Relaxed crystal structures

Rb2KBiF6 (Fm-3m), relaxed in PBE:
{"group": "Fm-3m", "cell": {"a": 9.658}, "sites": [["Rb", "8c", 0.25, 0.25, 0.25], ["K", "4a", 0, 0, 0], ["Bi", "4b", 0.5, 0.5, 0.5], ["F", "24e", 0.2647, 0, 0]]}

Rb2KYF6 (Fm-3m), relaxed in PBE:
{"group": "Fm-3m", "cell": {"a": 9.474}, "sites": [["Rb", "8c", 0.25, 0.25, 0.25], ["K", "4a", 0, 0, 0], ["Y", "4b", 0.5, 0.5, 0.5], ["F", "24e", 0.2704, 0, 0]]}

Rb2LiAlF6 (Fm-3m), relaxed in PBE:
{"group": "Fm-3m", "cell": {"a": 8.233}, "sites": [["Rb", "8c", 0.25, 0.25, 0.25], ["Li", "4a", 0, 0, 0], ["Al", "4b", 0.5, 0.5, 0.5], ["F", "24e", 0.2743, 0, 0]]}

Rb2LiLuF6 (Fm-3m), relaxed in PBE:
{"group": "Fm-3m", "cell": {"a": 8.643}, "sites": [["Rb", "8c", 0.25, 0.25, 0.25], ["Li", "4a", 0, 0, 0], ["Lu", "4b", 0.5, 0.5, 0.5], ["F", "24e", 0.2509, 0, 0]]}

Rb2LiYF6 (Fm-3m), relaxed in PBE:
{"group": "Fm-3m", "cell": {"a": 8.693}, "sites": [["Rb", "8c", 0.25, 0.25, 0.25], ["Li", "4a", 0, 0, 0], ["Y", "4b", 0.5, 0.5, 0.5], ["F", "24e", 0.2488, 0, 0]]}

Rb2MgBeF6 (Fm-3m), relaxed in PBE:
{"group": "Fm-3m", "cell": {"a": 7.966}, "sites": [["Rb", "8c", 0.25, 0.25, 0.25], ["Mg", "4a", 0, 0, 0], ["Be", "4b", 0.5, 0.5, 0.5], ["F", "24e", 0.2647, 0, 0]]}

Cs2RbYF6 (Fm-3m), relaxed in PBE:
{"group": "Fm-3m", "cell": {"a": 9.809}, "sites": [["Cs", "8c", 0.25, 0.25, 0.25], ["Rb", "4a", 0, 0, 0], ["Y", "4b", 0.5, 0.5, 0.5], ["F", "24e", 0.2774, 0, 0]]}
